Relaxed surfaces of Ta3O6N (Cm)

Miller indices refer to the conventional cell with roughly a = 20.8 Å, b = 3.9 Å, c = 11.9 Å, beta = 120.0°. A slab's termination, or an adsorbate's site, needn't be the most stable one. Unless it was free, the lattice is the bulk crystal's, which may come from another functional.

A (010) slab (12 N, 72 O and 36 Ta atoms), relaxed in HSE06+D4 with the first 60 atoms held:
120
Lattice="11.9241 0 0 1.5622 17.947 0 0 0 20.682" pbc="T T F"
O 11.86 16.983 5.799
N 1.837 0.961 5.878
O 2.955 3.826 5.879
O 6.34 5.8 5.908
O 8.498 15.029 5.932
O 5.723 15.671 5.92
O 11.332 1.88 5.964
O 8.426 2.397 6.038
O 9.075 5.153 5.969
O 4.842 0.469 6.104
O 5.648 3.141 6.068
O 9.172 17.683 6.092
N 11.871 4.385 6.183
O 9.622 7.993 6.249
O 6.937 8.49 6.244
N 2.913 16.35 6.222
Ta 1.349 2.929 6.265
Ta 9.989 3.519 6.285
Ta 4.729 4.884 6.29
O 3.666 6.518 6.282
Ta 8.047 6.91 6.291
O 7.885 12.353 6.253
O 5.205 12.823 6.257
Ta 6.78 13.949 6.293
O 11.179 14.303 6.286
Ta 10.134 15.955 6.284
Ta 4.832 17.368 6.275
Ta 1.622 17.818 6.251
Ta 6.659 1.45 6.358
O 1.465 10.434 6.371
O 6.643 1.459 8.127
O 1.157 3.203 8.127
O 10.275 3.687 8.127
O 4.509 5.198 8.127
Ta 12.003 5.208 8.127
O 1.75 5.993 8.127
O 10.933 6.697 8.127
Ta 3.374 7.13 8.127
N 8.068 7.317 8.127
O 5.034 8.123 8.127
Ta 10.021 8.546 8.127
O 2.345 8.644 8.127
Ta 6.741 8.974 8.127
O 11.581 9.531 8.127
N 8.646 9.982 8.127
Ta 1.463 10.412 8.127
O 6.148 10.845 8.127
O 3.295 11.275 8.127
Ta 8.185 11.861 8.127
O 12.523 12.206 8.127
Ta 4.784 12.36 8.127
O 9.828 12.736 8.127
N 6.716 13.495 8.127
Ta 11.505 13.723 8.127
O 3.84 14.084 8.127
O 13.096 14.87 8.127
Ta 2.847 15.644 8.127
O 10.356 15.638 8.127
O 4.541 17.091 8.127
O 1.718 17.634 8.127
O 3.068 3.766 9.998
N 11.948 4.666 10.049
O 9.015 5.152 10.043
O 6.318 5.928 10.041
O 11.782 17.08 10.021
O 11.353 1.923 10.139
Ta 7.979 6.66 10.125
O 3.533 6.848 10.106
O 9.773 8.172 10.098
O 6.819 8.718 10.116
O 7.989 12.091 10.115
O 5.032 12.639 10.102
O 11.351 13.99 10.109
Ta 6.848 14.16 10.145
O 8.51 14.899 10.065
O 5.772 15.618 10.079
N 2.83 16.179 10.066
Ta 11.89 0.019 10.19
O 4.813 0.505 10.227
N 1.882 0.967 10.153
O 8.476 2.357 10.248
Ta 1.452 2.869 10.171
O 5.75 3.233 10.248
Ta 9.938 3.423 10.217
Ta 4.741 4.724 10.196
Ta 10.117 16.112 10.182
Ta 4.846 17.475 10.21
O 9.1 17.594 10.223
O 1.518 10.485 10.259
Ta 6.632 1.432 10.444
Ta 12.011 5.094 11.871
O 4.394 5.348 11.937
Ta 3.382 7.081 11.929
Ta 10.02 8.427 11.927
Ta 4.811 12.464 11.93
Ta 11.482 13.768 11.928
O 10.441 15.462 11.936
Ta 2.821 15.776 11.885
O 1.148 3.428 11.965
O 10.415 3.91 11.98
N 8.08 7.381 11.983
Ta 6.797 8.858 11.966
Ta 1.492 10.44 11.989
Ta 8.109 11.873 11.957
N 6.7 13.332 12.03
O 4.405 16.899 11.996
O 1.734 17.414 11.989
O 6.635 1.423 12.155
O 11.58 9.448 12.172
O 3.893 14.101 12.234
O 1.755 6.095 12.265
O 10.907 6.715 12.272
O 2.426 8.721 12.28
N 8.581 9.924 12.338
O 6.164 10.847 12.255
O 3.274 11.366 12.295
O 12.399 12.104 12.321
O 13.08 14.735 12.306
O 5.109 8.015 12.424
O 9.711 12.784 12.351

A (010) slab with H added as an adsorbate (1 H, 12 N, 72 O and 36 Ta atoms, net moment 1 μB), relaxed in HSE06+D4 with the first 60 atoms held:
121
Lattice="11.9241 0 0 1.5622 17.947 0 0 0 20.682" pbc="T T F"
O 11.86 16.983 5.799
N 1.837 0.961 5.878
O 2.955 3.826 5.879
O 6.34 5.8 5.908
O 8.498 15.029 5.932
O 5.723 15.671 5.92
O 11.332 1.88 5.964
O 8.426 2.397 6.038
O 9.075 5.153 5.969
O 4.842 0.469 6.104
O 5.648 3.141 6.068
O 9.172 17.683 6.092
N 11.871 4.385 6.183
O 9.622 7.993 6.249
O 6.937 8.49 6.244
N 2.913 16.35 6.222
Ta 1.349 2.929 6.265
Ta 9.989 3.519 6.285
Ta 4.729 4.884 6.29
O 3.666 6.518 6.282
Ta 8.047 6.91 6.291
O 7.885 12.353 6.253
O 5.205 12.823 6.257
Ta 6.78 13.949 6.293
O 11.179 14.303 6.286
Ta 10.134 15.955 6.284
Ta 4.832 17.368 6.275
Ta 1.622 17.818 6.251
Ta 6.659 1.45 6.358
O 1.465 10.434 6.371
O 6.643 1.459 8.127
O 1.157 3.203 8.127
O 10.275 3.687 8.127
O 4.509 5.198 8.127
Ta 12.003 5.208 8.127
O 1.75 5.993 8.127
O 10.933 6.697 8.127
Ta 3.374 7.13 8.127
N 8.068 7.317 8.127
O 5.034 8.123 8.127
Ta 10.021 8.546 8.127
O 2.345 8.644 8.127
Ta 6.741 8.974 8.127
O 11.581 9.531 8.127
N 8.646 9.982 8.127
Ta 1.463 10.412 8.127
O 6.148 10.845 8.127
O 3.295 11.275 8.127
Ta 8.185 11.861 8.127
O 12.523 12.206 8.127
Ta 4.784 12.36 8.127
O 9.828 12.736 8.127
N 6.716 13.495 8.127
Ta 11.505 13.723 8.127
O 3.84 14.084 8.127
O 13.096 14.87 8.127
Ta 2.847 15.644 8.127
O 10.356 15.638 8.127
O 4.541 17.091 8.127
O 1.718 17.634 8.127
O 3.087 3.777 10.003
N 11.962 4.654 10.049
O 8.509 14.93 10.031
O 5.789 15.655 10.041
O 11.794 17.092 10.018
N 1.884 0.977 10.13
O 8.989 5.179 10.078
O 6.312 5.959 10.067
O 3.523 6.854 10.109
O 9.742 8.139 10.089
O 6.845 8.746 10.121
O 7.929 12.135 10.125
O 5.074 12.657 10.111
O 11.357 14.009 10.108
Ta 6.855 14.204 10.065
N 2.842 16.179 10.065
Ta 11.896 0.064 10.182
O 4.816 0.536 10.211
O 11.351 1.932 10.151
O 8.483 2.374 10.249
Ta 1.476 2.894 10.162
Ta 9.915 3.488 10.217
Ta 4.78 4.763 10.2
Ta 7.979 6.754 10.163
Ta 10.14 16.141 10.174
Ta 4.85 17.513 10.193
O 9.105 17.61 10.212
O 5.772 3.257 10.252
O 1.334 10.38 10.261
Ta 6.647 1.46 10.439
Ta 12.036 5.074 11.875
O 4.4 5.38 11.95
Ta 3.379 7.089 11.932
Ta 9.979 8.346 11.95
Ta 4.716 12.432 11.922
Ta 11.505 13.793 11.928
O 10.428 15.478 11.928
Ta 2.836 15.806 11.881
O 1.183 3.426 11.968
O 10.435 3.931 11.993
Ta 6.794 8.872 11.992
Ta 1.333 10.355 11.996
Ta 8.156 11.85 11.954
O 4.434 16.914 11.982
O 1.757 17.44 11.983
N 8.124 7.447 12.093
N 6.714 13.483 12.075
O 6.636 1.419 12.151
O 10.956 6.709 12.239
O 3.227 11.391 12.2
O 1.768 6.109 12.287
O 2.427 8.746 12.289
O 11.565 9.457 12.329
N 8.592 9.995 12.297
O 6.168 10.994 12.27
O 12.385 12.13 12.304
O 3.909 14.121 12.276
O 13.087 14.764 12.309
O 5.103 8.061 12.429
O 9.703 12.816 12.37
H 6.837 14.272 12.705

A (110) slab (9 N, 54 O and 27 Ta atoms), relaxed in r2SCAN with the first 30 atoms held:
90
Lattice="10.5395 0 0 -4.6779 10.3839 0 0 0 25.834" pbc="T T F"
O 9.826 0.582 11.219
O 1.135 2.779 11.333
Ta 1.535 0.609 11.637
O 5.231 7.145 11.638
O -3.307 9.162 11.799
O 3.351 0.724 11.964
Ta -3.113 7.225 12.04
N 5.266 2.945 12.088
O 7.443 5.29 12.247
Ta 5.284 0.717 12.326
Ta 7.38 3.439 12.431
O -1.321 7.383 12.359
O 7.243 1.177 12.644
O 0.797 9.283 12.554
Ta 0.631 7.273 12.735
N 9.206 2.937 12.825
O 0.493 5.277 12.92
Ta 9.128 0.794 13.037
Ta 0.565 3.445 13.127
O 2.571 7.192 13.107
O 4.336 9.283 13.216
N 0.652 1.153 13.385
Ta 4.365 7.36 13.424
O 2.588 3.35 13.515
O 4.535 5.399 13.663
Ta 4.381 3.566 13.828
O 6.568 7.419 13.83
O 4.828 1.331 14.147
O 6.619 3.542 14.249
O 0.261 7.481 14.615
O 0.109 0.124 7.475
O 1.85 2.234 7.61
O -2.518 8.67 7.676
Ta 1.994 0.313 7.912
O 4.035 0.362 7.857
O 8.036 4.823 8.038
O 6.013 6.774 8.018
N 6.046 2.444 8.319
O -0.596 6.826 8.268
Ta -2.568 6.882 8.29
O 1.422 8.871 8.449
Ta 5.779 0.447 8.549
O 7.926 0.751 8.594
Ta 7.961 3.058 8.683
N -0.668 2.522 8.984
O 1.237 4.9 8.956
O 3.192 6.793 9.022
Ta 1.188 6.986 8.969
Ta 9.752 0.396 9.165
Ta 1.261 3.073 9.268
O 4.939 8.894 9.49
N 1.408 0.642 9.631
Ta 4.941 6.975 9.578
O 3.289 2.952 9.745
O 5.185 5.013 9.914
Ta 5.065 3.193 10.055
O -2.996 7.047 10.055
O 5.434 0.802 10.318
O 7.378 3.273 10.42
O 0.889 7.178 10.701
O 8.974 0.913 14.991
O 0.453 3.226 15.089
Ta 0.894 0.915 15.435
O 4.43 7.52 15.368
O -3.981 9.499 15.488
O 2.683 1.124 15.707
N 4.45 3.501 15.812
Ta 6.826 7.553 15.918
O 6.882 5.607 15.956
Ta 4.611 1.114 16.25
O -1.965 7.777 16.308
O 6.554 1.653 16.441
Ta 6.767 3.787 16.395
O 0.071 9.719 16.525
O -0.118 5.564 16.697
Ta 8.626 1.144 16.811
Ta 0.005 7.644 16.796
O 1.999 7.713 16.805
Ta 0.056 3.749 16.862
N 8.566 3.272 17.012
N -0.042 1.514 17.084
Ta 3.82 7.709 17.137
Ta 3.843 3.896 17.529
O 5.821 7.763 17.481
O 3.754 9.732 17.464
O 1.849 3.74 17.608
O 3.768 5.882 17.743
O 4.077 1.955 17.876
O 5.783 4.022 17.984
O -0.195 7.67 18.514

A (001) slab (3 N, 18 O and 9 Ta atoms), relaxed in r2SCAN with the first 8 atoms held:
30
Lattice="3.8547 0 0 -1.9273 10.3618 0 0 0 23.4956" pbc="T T F"
O 1.927 8.448 11.652
O 1.927 0.434 11.759
O 0 2.152 11.802
Ta 1.927 2.667 11.797
O 0 6.458 11.781
Ta 1.927 6.476 11.771
Ta 1.927 10.273 11.785
O 1.927 4.49 11.92
N 1.927 0.557 7.512
N 1.927 4.493 7.503
O 0 6.571 7.641
O 1.927 8.529 7.679
O 0 2.242 7.832
Ta 1.927 2.695 8.033
Ta 1.927 6.365 7.99
Ta 1.927 10.331 7.979
O 0 0.062 9.871
O 1.927 2.688 9.918
O 1.927 6.33 9.857
O 1.927 2.5 13.846
O 1.927 10.259 13.794
O 1.927 6.583 13.863
Ta 1.927 6.489 15.645
Ta 1.927 10.289 15.604
Ta 1.927 2.612 15.651
O 1.927 0.272 15.921
O 1.927 4.458 15.956
N 0 1.993 16.093
O 0 6.454 16.069
O 1.927 8.456 16.123

A (30-1) slab (9 N, 54 O and 27 Ta atoms), relaxed in r2SCAN with the first 34 atoms held:
90
Lattice="3.8547 0 0 0 31.1092 0 0 0 25.4118" pbc="T T F"
O 0 24.523 10.747
O 1.927 18.315 10.89
O 0 20.792 11.083
O 1.927 14.467 11.225
O 0 7.892 11.544
O 1.927 10.091 11.62
O 0 4.003 11.847
Ta 1.927 7.841 11.966
O 1.927 5.995 12.199
N 0 30.983 12.17
O 1.927 2.094 12.341
Ta 0 28.679 12.293
Ta 1.927 4.055 12.36
O 0 26.836 12.388
O 1.927 29.17 12.47
Ta 1.927 0.279 12.676
Ta 1.927 18.301 12.723
O 1.927 24.841 12.694
Ta 0 24.853 12.71
O 1.927 16.483 13.046
O 1.927 20.589 12.969
Ta 0 21.016 13.036
Ta 1.927 14.5 13.054
O 0 22.859 13.063
O 1.927 12.572 13.202
N 0 18.783 13.223
Ta 1.927 10.686 13.491
O 0 14.574 13.572
N 1.927 8.549 13.766
O 0 10.738 13.838
O 1.927 4.099 14.187
O 0 29 14.329
O 1.927 0.368 14.522
O 0 25.152 14.664
O 0 7.893 7.374
O 0 3.735 7.728
O 1.927 28.333 8.091
O 0 30.369 8.256
O 1.927 24.349 8.521
O 0 26.379 8.537
Ta 0 28.398 8.554
O 0 18.273 8.738
N 1.927 20.071 8.745
O 0 22.414 8.683
O 1.927 16.128 8.802
Ta 0 24.571 8.938
O 0 14.181 9.023
Ta 0 7.668 9.082
Ta 1.927 18.068 9.073
Ta 0 20.719 9.231
O 1.927 12.241 9.334
Ta 0 3.842 9.433
O 0 10.195 9.387
Ta 1.927 14.228 9.386
O 0 5.882 9.473
O 0 1.863 9.749
N 1.927 8.315 9.674
Ta 1.927 10.333 9.754
Ta 0 0.037 9.964
O 1.927 3.943 10.157
N 0 28.833 10.363
O 1.927 0.008 10.462
O 1.927 18.615 14.887
O 0 20.923 14.992
O 1.927 14.649 15.234
Ta 0 18.533 15.488
Ta 1.927 8.282 15.631
N 1.927 10.365 15.648
O 0 16.71 15.685
O 0 12.72 15.899
Ta 1.927 4.393 16.034
O 1.927 6.374 16.038
Ta 0 14.742 15.984
O 0 8.495 16.05
Ta 0 29.038 16.163
Ta 0 10.938 16.313
Ta 1.927 0.574 16.351
O 0 4.458 16.38
Ta 0 25.159 16.494
O 0 0.405 16.677
O 1.927 2.528 16.656
O 0 27.34 16.695
N 1.927 29.702 16.658
Ta 0 21.27 16.859
O 0 23.385 16.927
O 1.927 25.413 16.895
N 0 19.387 17.146
O 1.927 21.464 17.237
O 0 14.814 17.691
O 0 10.747 18.023

A (20-1) slab (6 N, 36 O and 18 Ta atoms), relaxed in r2SCAN with the first 36 atoms held:
60
Lattice="3.8547 0 0 1.9273 11.2247 0 0 0 35.2775" pbc="T T F"
O 1.927 7.872 11.982
O 1.927 1.72 12.591
Ta 1.927 6.083 12.896
O 3.855 6.068 12.884
O 1.927 10.527 13.166
O 1.927 4.293 13.843
O 3.855 2.105 14.449
Ta 1.927 2.531 14.381
O 1.927 6.967 14.664
Ta 1.927 11.075 14.916
N 1.927 0.463 15.244
O 1.927 9.444 15.781
O 1.927 2.922 16.382
Ta 1.927 7.559 16.395
O 3.855 7.788 16.866
O 3.855 0.806 16.983
O 1.927 5.768 17.127
Ta 1.927 0.887 17.4
Ta 1.927 4.062 17.98
O 3.855 10.425 18.188
O 3.855 4.218 18.295
O 1.927 8.422 18.463
N 1.927 2.112 18.897
Ta 3.855 8.628 18.935
O 3.855 6.756 19.518
N 1.927 4.59 20.036
Ta 3.855 5.131 20.393
O 3.855 9.23 20.661
Ta 1.927 2.434 20.859
O 3.855 2.956 20.877
O 1.927 0.709 21.514
O 3.855 5.781 22.124
O 1.927 10.129 22.416
Ta 3.855 10.145 22.429
O 1.927 3.364 22.699
O 3.855 8.355 23.375
O 3.855 8.011 7.255
Ta 1.927 7.819 7.865
O 1.927 6.048 8.377
O 3.855 4.297 9.121
N 1.927 8.818 9.372
Ta 1.927 4.403 9.501
O 1.927 2.47 9.763
N 3.855 0.424 10.567
Ta 1.927 0.967 10.895
O 1.927 5.054 11.182
Ta 1.927 9.577 11.157
O 3.855 10.068 11.237
Ta 3.855 6.551 23.888
O 1.927 6.18 24.077
O 3.855 11.11 24.221
Ta 1.927 4.005 24.394
N 3.855 4.589 24.724
O 1.927 2.462 25.518
Ta 1.927 0.582 25.863
O 3.855 7.345 25.875
O 3.855 0.629 26.318
O 3.855 10.038 26.952
Ta 3.855 8.289 27.381
O 1.927 8.061 27.964

A (110) slab (9 N, 54 O and 27 Ta atoms), relaxed in r2SCAN with the first 30 atoms held:
90
Lattice="10.5395 0 0 -4.6779 10.3839 0 0 0 25.8399" pbc="T T F"
O 0.966 7.083 11.219
O 9.826 0.582 11.591
O 1.135 2.779 11.705
Ta 1.535 0.609 12.009
O 5.231 7.145 12.01
O -3.307 9.162 12.171
O 3.351 0.724 12.336
Ta -3.113 7.225 12.412
N 5.266 2.945 12.46
O 7.443 5.29 12.619
Ta 5.284 0.717 12.698
O -1.321 7.383 12.731
Ta 7.38 3.439 12.803
O 0.797 9.283 12.926
O 7.243 1.177 13.016
Ta 0.631 7.273 13.107
N 9.206 2.937 13.198
O 0.493 5.277 13.292
Ta 9.128 0.794 13.409
Ta 0.565 3.445 13.499
O 2.571 7.192 13.479
O 4.336 9.283 13.588
N 0.652 1.153 13.757
Ta 4.365 7.36 13.796
O 2.588 3.35 13.887
O 4.535 5.399 14.035
Ta 4.381 3.566 14.2
O 6.568 7.419 14.202
O 4.828 1.331 14.52
O 6.619 3.542 14.621
O 1.459 6.794 7.315
O 0.125 0.115 7.829
O 1.86 2.186 7.964
O -2.521 8.667 8.039
Ta 2.038 0.275 8.289
O 4.051 0.368 8.257
O 8.038 4.83 8.434
O 5.987 6.769 8.36
N 6.059 2.504 8.743
Ta -2.562 6.883 8.701
O 7.919 0.776 8.895
Ta 5.802 0.413 8.953
O -0.736 6.855 9.009
Ta 1.265 6.908 9.029
Ta 7.97 3.072 9.064
O 1.437 8.974 9.052
N -0.668 2.49 9.371
O 1.207 4.831 9.361
Ta 9.744 0.377 9.455
O 3.228 6.772 9.54
Ta 1.267 3.045 9.601
Ta 4.976 6.977 9.928
O 4.95 8.918 9.89
N 1.43 0.601 10.02
O 3.29 2.943 10.113
O 5.238 5.013 10.32
Ta 5.068 3.203 10.383
O -3.161 7.063 10.47
O 5.464 0.86 10.743
O 7.435 3.253 10.847
O 0.347 7.418 15.127
O 9.037 0.879 15.419
O 0.479 3.3 15.516
Ta 0.88 0.926 15.772
O 4.259 7.546 15.784
O -3.937 9.497 15.914
O 2.67 1.119 16.075
N 4.477 3.455 16.201
O 6.884 5.627 16.345
Ta 6.855 7.555 16.272
Ta 4.606 1.081 16.574
Ta 6.755 3.775 16.694
O 6.556 1.607 16.833
O -1.937 7.744 16.84
Ta 0.069 7.562 16.865
O 0.022 9.648 16.911
Ta 8.617 1.157 17.188
N 8.548 3.29 17.331
Ta 0.075 3.696 17.27
O -0.128 5.651 17.314
N -0.036 1.586 17.49
Ta 3.819 7.701 17.549
O 1.846 7.721 17.562
O 5.791 7.747 17.825
Ta 3.883 3.851 17.905
O 3.751 9.731 17.857
O 1.859 3.748 18.012
O 3.76 5.874 18.105
O 4.079 1.903 18.227
O 5.791 4.014 18.345

A (40-1) slab (6 N, 36 O and 18 Ta atoms), relaxed in r2SCAN with the first 27 atoms held:
60
Lattice="3.8547 0 0 1.9273 20.7121 0 0 0 24.9343" pbc="T T F"
O 1.927 12.539 10.644
N 1.927 16.997 10.968
O 3.855 0.345 11.079
Ta 1.927 19.15 11.051
Ta 3.855 2.272 11.254
O 3.855 19.144 11.403
O 3.855 4.228 11.576
Ta 3.855 6.075 11.559
O 1.927 2.259 11.778
N 1.927 6.467 12.132
O 3.855 8.291 12.182
Ta 1.927 8.7 12.318
Ta 1.927 12.538 12.634
O 3.855 12.529 12.616
O 1.927 14.547 12.646
O 1.927 10.513 12.651
Ta 1.927 16.38 12.858
O 3.855 16.835 13.114
N 1.927 18.673 13.12
O 3.855 2.086 13.487
O 1.927 0.122 13.657
Ta 3.855 18.989 13.685
O 3.855 5.971 13.833
Ta 1.927 2.052 14.001
O 1.927 3.992 14.164
Ta 1.927 5.851 14.241
O 1.927 8.127 14.274
O 3.855 2.315 6.448
O 3.855 5.44 6.775
Ta 3.855 3.517 7.673
O 1.927 7.285 7.832
Ta 3.855 6.859 7.898
N 3.855 8.924 7.922
O 1.927 3.906 7.958
O 1.927 11.141 8.128
Ta 1.927 9.344 8.492
O 3.855 12.994 8.49
O 3.855 16.888 8.605
O 1.927 14.905 8.809
Ta 1.927 12.999 8.879
Ta 1.927 16.827 9.066
O 1.927 18.815 9.206
O 3.855 2.584 9.453
O 3.855 6.308 9.687
O 1.927 9.04 10.333
O 1.927 12.542 14.623
O 1.927 16.23 15.087
O 1.927 1.606 15.705
O 3.855 18.862 15.663
N 1.927 6.29 16.099
Ta 1.927 8.152 16.172
O 1.927 10.32 16.447
Ta 1.927 12.112 16.399
O 3.855 8.337 16.635
O 3.855 12.341 16.864
Ta 1.927 15.981 16.852
O 1.927 14.251 17.154
N 3.855 16.675 17.407
Ta 3.855 18.572 17.425
O 1.927 18.732 17.881

A (310) slab (12 N, 72 O and 36 Ta atoms), relaxed in r2SCAN with the first 64 atoms held:
120
Lattice="11.8658 0 0 5.2064 10.7274 0 0 0 30.1567" pbc="T T F"
O 2.985 0.477 11.854
O 9.118 4.645 11.944
Ta 13.253 5.173 11.9
O 15.195 9.155 11.905
O 4.556 2.887 12.087
Ta 8.044 9.24 12.321
N 6.299 4.817 12.554
Ta 9.473 2.59 12.728
O 1.784 3.06 12.724
O 12.756 9.342 12.731
O 7.921 7.292 12.798
O 3.375 5.407 12.986
O 9.327 0.798 13.147
Ta 6.23 2.733 13.1
Ta 7.985 5.527 13.332
O 9.766 9.385 13.279
O 6.128 0.885 13.561
O 11.086 2.91 13.573
Ta 14.705 9.674 13.768
N 12.787 5.282 13.892
O 7.089 9.703 13.931
N 8.062 3.318 13.998
Ta 11.36 9.754 14.099
O 9.782 5.669 14.333
O 14.72 7.802 14.303
Ta 12.802 3.127 14.507
O 16.298 10.033 14.59
O 11.511 7.876 14.715
Ta 14.664 6.004 14.777
O 5.597 3.216 14.89
O 1.107 1.389 15.094
Ta 11.375 6.084 15.14
O 13.317 10.066 15.145
O 7.239 5.556 15.184
O 2.677 3.798 15.327
Ta 6.165 10.151 15.562
N 4.42 5.728 15.794
Ta 7.595 3.501 15.968
O 11.771 3.972 15.964
O 6.043 8.204 16.039
O 10.878 10.254 15.971
O 13.362 6.319 16.226
Ta 4.351 3.645 16.341
O 7.448 1.71 16.387
O 7.888 10.296 16.519
Ta 6.107 6.438 16.572
O 4.25 1.797 16.802
O 9.208 3.822 16.813
Ta 12.827 10.585 17.008
N 10.909 6.193 17.132
N 6.184 4.23 17.238
O 5.211 10.614 17.171
Ta 9.482 10.666 17.339
O 12.842 8.714 17.543
O 7.903 6.58 17.574
Ta 10.924 4.038 17.747
O 9.213 0.217 17.83
Ta 12.786 6.915 18.017
O 9.633 8.788 17.955
O 3.719 4.128 18.131
O 11.094 2.3 18.335
O 6.232 0.251 18.386
O 5.361 6.468 18.424
Ta 9.496 6.996 18.38
O 9.609 8.678 7.765
O 9.697 1.113 8.574
O 11.156 3.391 8.797
N 8.321 3.502 9.315
O 9.695 6.076 9.259
Ta 9.941 7.971 9.306
Ta 11.342 1.598 9.449
O 14.704 8.506 9.602
O 16.825 10.328 9.597
O 11.745 8.258 9.799
Ta 8.427 1.703 9.9
Ta 9.894 4.351 9.97
O 1.346 1.88 10.066
O 12.886 10.637 10.2
Ta 4.619 8.741 10.573
O 8.852 8.769 10.608
N 2.937 4.265 10.706
O 4.789 6.74 10.69
Ta 13.265 8.842 10.742
N 10.157 2.14 10.866
O 11.69 4.694 11.099
Ta 2.711 2.296 11.309
O 13.376 6.952 11.491
O 6.219 8.974 11.513
Ta 4.559 5.079 11.579
O 7.565 2.252 11.669
O 12.706 4.715 18.539
Ta 11.072 0.255 18.744
O 3.438 0.363 19.056
O 9.878 4.975 19.227
Ta 5.742 4.339 19.287
N 14.278 6.666 19.303
O 15.971 9.128 19.32
O 11.392 7.299 19.424
O 5.51 2.576 19.596
Ta 2.609 4.552 19.585
O 0.635 0.637 19.847
Ta 4.327 7.22 19.805
O 7.329 4.73 20.072
N 8.781 7.568 20.202
Ta 5.946 0.734 20.386
O 2.276 2.869 20.45
N 4.261 5.217 20.43
Ta 2.572 0.861 20.617
O 11.306 9.588 20.938
O 7.402 1.278 21.109
O 5.678 7.675 21.095
Ta 9.04 5.054 21.164
Ta 10.483 7.903 21.202
O 4.271 1.042 21.431
O 7.339 9.983 21.515
Ta 7.576 7.956 21.64
O 10.649 6.108 21.771
O 9.335 3.542 21.909
O 7.803 6.186 22.281
O 9.248 8.43 22.546

A (51-1) slab (12 N, 72 O and 36 Ta atoms), relaxed in r2SCAN with the first 48 atoms held:
120
Lattice="12.5317 0 0 4.6377 11.7438 0 0 0 26.8798" pbc="T T F"
N 1.94 3.536 11.294
O 11.216 8.218 11.266
Ta 7.787 9.464 11.414
Ta 12.633 2.285 11.573
O 6.163 8.475 11.562
Ta 9.604 6.776 11.802
Ta 4.583 7.387 11.812
O 11.216 1.161 11.923
O 8.01 5.853 11.907
Ta 9.473 0.138 12.048
O 3.038 6.196 12.164
O 12.392 10.851 12.192
Ta 6.496 4.661 12.273
Ta 13.979 5.265 12.278
O 4.901 3.573 12.516
Ta 10.908 9.788 12.461
Ta 3.338 2.579 12.694
N 9.049 8.461 12.795
O 1.399 1.399 12.87
O 12.335 3.759 12.853
O 10.549 5.781 13.041
O 7.345 10.439 13.055
O 5.663 6.136 13.325
O 8.88 1.336 13.437
O 14.95 10.706 13.397
O 7.465 3.703 13.491
O 4.217 8.262 13.57
O 2.474 3.946 13.825
O 11.776 8.556 13.868
N 3.776 1.235 14.014
N 13.286 5.902 14.097
O 10.03 10.584 14.068
Ta 1.964 0.086 14.217
Ta 11.448 4.651 14.375
O 4.977 10.841 14.365
Ta 8.419 9.142 14.604
Ta 15.929 9.753 14.615
O 10.03 3.527 14.725
O 6.825 8.219 14.709
Ta 8.287 2.504 14.851
O 6.569 1.473 14.995
O 14.384 8.562 14.967
Ta 5.311 7.027 15.075
Ta 12.793 7.631 15.08
Ta 5.084 0.41 15.264
O 3.715 5.939 15.318
Ta 2.152 4.945 15.496
N 7.864 10.827 15.598
O 9.867 5.454 7.6
O 4.811 6.006 7.636
O 1.452 3.219 8.239
O 6.741 3.573 8.183
N 10.734 8.058 8.435
O 4.282 10.563 8.445
N 3.095 0.719 8.594
O 12.383 5.752 8.567
O 7.346 6.316 8.599
Ta 9.186 6.868 8.675
O 9.451 3.134 8.843
Ta 5.75 5.166 8.81
Ta 10.939 4.517 8.95
Ta 6.008 11.586 8.926
O 13.737 8.573 8.992
O 4.176 3.829 9.196
O 6.299 1.071 9.264
Ta 15.374 9.516 9.317
Ta 7.771 2.511 9.428
Ta 2.661 2.832 9.442
Ta 12.137 7.428 9.498
Ta 4.677 0.404 9.835
O 6.756 10.295 9.91
O 0.9 1.097 10.144
N 10.219 5.88 10.085
O 11.812 3.303 10.171
O 8.58 8.031 10.284
O 3.716 8.291 10.359
O 8.664 1.17 10.612
O 14.844 10.657 10.562
O 7.112 3.627 10.735
O 5.399 5.903 10.744
O 3.866 1.612 11.007
N 9.512 10.652 11.023
O 13.024 6.26 11.081
O 11.158 6.185 15.641
O 12.719 3.747 15.714
O 1.316 1.12 15.775
O 9.433 8.168 15.755
O 4.434 8.522 16.097
O 15.351 10.781 16.145
O 9.188 1.381 16.152
O 7.633 3.6 16.328
O 6.129 6.176 16.455
O 13.789 6.334 16.583
O 10.575 11.038 16.685
O 4.234 1.383 16.783
N 12.295 8.588 16.789
Ta 13.236 2.3 17.045
N 2.417 3.713 16.952
Ta 10.182 7.04 17.275
Ta 10.077 0.203 17.447
Ta 7.234 11.473 17.535
O 11.565 1.639 17.582
O 8.688 6.026 17.554
O 5.675 10.497 17.606
Ta 7.062 4.726 17.689
Ta 3.68 2.748 17.902
Ta 11.524 9.955 17.902
O 13.015 11.29 18.027
O 5.169 3.898 18.05
Ta 4.141 9.264 18.056
Ta 13.24 7.569 18.207
O 15.027 8.108 18.189
O 10.08 8.671 18.259
N 2.052 1.602 18.371
O 11.661 6.379 18.351
O 15.694 10.844 18.693
O 8.367 10.874 18.698
O 7.636 4.15 19.215
O 4.987 8.415 19.286
O 12.55 8.914 19.298
